Relaxed point defects in Fe3SnGe (R-3m)

Each is one defect in a periodic cell, named by the atoms that it adds and removes. Nearby atoms may have rearranged, and its site needn't be the most stable one. Unless it was free, the lattice is the bulk crystal's, which may come from another functional.

One Fe vacancy (Fe35Ge12Sn12, net moment 83.9 μB), relaxed in r2SCAN:
59
Lattice="-5.1015 8.8361 0 7.6522 -1.4727 -6.7849 -7.6522 -1.4727 -6.7849" pbc="T T T"
Fe -1.246 -0.724 -11.274
Fe 1.25 -0.72 -11.28
Fe 0.006 1.439 -11.269
Fe -3.798 3.695 -11.264
Fe -1.304 3.686 -11.272
Fe -2.543 5.858 -11.263
Ge -2.543 1.467 -11.196
Ge -5.093 5.897 -11.205
Ge -2.555 -1.468 -9.149
Ge 2.526 -1.463 -9.128
Fe -5.119 -1.444 -9.089
Fe -0.003 -1.43 -9.07
Fe -6.363 0.717 -9.109
Fe -3.854 0.724 -9.085
Fe 1.233 0.731 -9.06
Ge -5.111 2.942 -9.14
Fe -7.666 2.982 -9.093
Fe -2.559 2.97 -9.077
Ge -0.01 2.957 -9.143
Fe -8.908 5.148 -9.084
Fe -6.407 5.144 -9.084
Fe -3.812 5.137 -9.082
Fe -1.316 5.148 -9.097
Fe -1.26 0.727 -9.034
Sn -5.093 0 -6.754
Sn 5.104 0.005 -6.766
Sn -2.534 1.45 -6.766
Sn -7.649 1.47 -6.832
Sn 2.536 1.472 -6.815
Sn -7.653 4.422 -6.751
Sn -2.54 4.396 -6.753
Sn 2.546 4.428 -6.753
Sn -10.208 5.893 -6.818
Sn -5.098 5.898 -6.819
Sn 0 5.896 -6.833
Sn -0.039 0.019 -6.661
Fe 3.812 0.745 -4.495
Fe 2.555 2.924 -4.479
Fe -6.352 5.157 -4.478
Fe -3.843 5.151 -4.508
Fe -1.237 5.159 -4.49
Fe 1.263 5.178 -4.488
Fe 0.007 7.33 -4.493
Fe -3.794 0.725 -4.449
Fe 1.335 0.736 -4.44
Ge -5.092 2.932 -4.403
Fe -2.521 2.908 -4.45
Ge 0.006 2.931 -4.448
Fe -5.075 7.305 -4.441
Ge -2.538 7.349 -4.434
Ge -7.638 7.363 -4.446
Fe -2.58 0.03 -2.36
Ge -0.037 0.024 -2.423
Fe -1.309 2.219 -2.358
Ge -2.569 4.438 -2.356
Fe -3.808 2.203 -2.288
Fe -5.115 4.462 -2.3
Fe -6.355 6.633 -2.319
Fe -3.864 6.634 -2.304

One Sn vacancy (Fe36Ge12Sn11, net moment 86.6 μB), relaxed in r2SCAN:
59
Lattice="-5.1015 8.8361 0 7.6522 -1.4727 -6.7849 -7.6522 -1.4727 -6.7849" pbc="T T T"
Fe -1.256 -0.719 -11.288
Fe 1.263 -0.715 -11.297
Fe 0.004 1.45 -11.279
Fe -3.796 3.691 -11.283
Fe -1.289 3.694 -11.279
Fe -2.534 5.868 -11.294
Ge -2.549 1.473 -11.219
Ge -5.099 5.89 -11.244
Ge -2.537 -1.477 -9.132
Ge 2.534 -1.481 -9.135
Fe -5.093 -1.441 -9.089
Fe -0.003 -1.426 -9.128
Fe -6.347 0.731 -9.092
Fe -3.838 0.729 -9.08
Fe -1.244 0.718 -9.074
Fe 1.237 0.718 -9.084
Ge -0.016 2.938 -9.097
Fe -7.646 2.987 -9.088
Ge -5.099 2.962 -9.134
Fe -2.554 2.985 -9.073
Fe -8.887 5.137 -9.083
Fe -6.408 5.139 -9.118
Fe -3.791 5.134 -9.12
Fe -1.313 5.133 -9.085
Sn -0.016 -0.318 -6.75
Sn -5.082 0.013 -6.763
Sn 5.095 -0.001 -6.758
Sn 2.478 1.436 -6.819
Sn -7.654 1.546 -6.828
Sn -2.479 1.515 -6.819
Sn -0.069 5.846 -6.822
Sn -10.132 5.856 -6.823
Sn 2.557 4.42 -6.742
Sn -7.367 4.579 -6.744
Sn -2.834 4.562 -6.746
Fe -1.292 0.75 -4.504
Fe 1.284 0.737 -4.504
Fe 3.787 0.745 -4.488
Fe -3.788 0.758 -4.492
Fe -2.545 2.923 -4.501
Ge -0.005 2.942 -4.453
Fe 2.542 2.905 -4.484
Fe -1.264 5.163 -4.501
Fe 1.246 5.161 -4.502
Fe -0.012 7.335 -4.505
Ge -5.097 2.958 -4.436
Fe -6.34 5.174 -4.4
Fe -3.866 5.173 -4.412
Fe -5.105 7.318 -4.415
Ge -7.638 7.359 -4.438
Ge -2.567 7.352 -4.437
Fe -2.559 0.026 -2.298
Ge 0.002 0.011 -2.334
Fe -3.81 2.191 -2.296
Fe -1.304 2.194 -2.304
Fe -5.106 4.442 -2.276
Ge -2.539 4.416 -2.328
Fe -6.357 6.614 -2.277
Fe -3.848 6.614 -2.278

One Ge vacancy (Fe36Ge11Sn12, net moment 86.9 μB), relaxed in r2SCAN:
59
Lattice="-5.1015 8.8361 0 7.6522 -1.4727 -6.7849 -7.6522 -1.4727 -6.7849" pbc="T T T"
Fe 0 1.448 -11.265
Fe -1.297 3.693 -11.261
Fe -1.246 -0.71 -11.246
Fe 1.253 -0.7 -11.241
Ge -2.553 1.472 -11.223
Fe -3.791 3.695 -11.244
Fe -2.53 5.855 -11.237
Ge -2.531 -1.48 -9.153
Ge -5.099 2.966 -9.154
Fe -0.001 -1.468 -9.141
Ge 2.531 -1.483 -9.148
Fe -5.09 -1.442 -9.09
Fe -6.347 0.73 -9.093
Fe -3.845 0.728 -9.082
Fe -1.247 0.722 -9.089
Fe 1.255 0.72 -9.086
Ge 0.004 2.947 -9.149
Fe -7.653 2.968 -9.08
Fe -2.547 2.981 -9.085
Fe -8.905 5.145 -9.077
Fe -6.386 5.147 -9.136
Fe -3.818 5.15 -9.136
Fe -1.295 5.148 -9.08
Sn -0.001 -0.011 -6.766
Sn -7.649 1.45 -6.812
Sn -2.557 1.474 -6.817
Sn 2.552 1.47 -6.81
Sn -7.652 4.416 -6.754
Sn -2.55 4.428 -6.754
Sn -10.216 5.908 -6.808
Sn -5.105 5.883 -6.829
Sn 0.015 5.903 -6.805
Sn -5.113 -0.005 -6.731
Sn 5.117 -0.011 -6.729
Sn 2.551 4.44 -6.728
Fe -1.294 0.745 -4.495
Fe 1.286 0.74 -4.494
Fe -3.779 0.764 -4.455
Fe 3.782 0.754 -4.462
Fe -2.545 2.919 -4.481
Fe 2.543 2.897 -4.464
Fe -6.347 5.17 -4.491
Fe -3.855 5.175 -4.49
Fe -1.259 5.165 -4.472
Fe 1.233 5.158 -4.456
Fe -5.103 7.332 -4.504
Fe -0.017 7.325 -4.453
Ge -0.009 2.934 -4.437
Ge -5.092 2.962 -4.421
Ge -7.638 7.36 -4.427
Ge -2.565 7.36 -4.428
Ge 0.001 -0.002 -2.377
Ge -2.555 4.419 -2.361
Fe -2.56 0.026 -2.3
Fe -3.808 2.188 -2.287
Fe -1.309 2.192 -2.301
Fe -5.102 4.453 -2.277
Fe -6.348 6.611 -2.291
Fe -3.852 6.611 -2.29
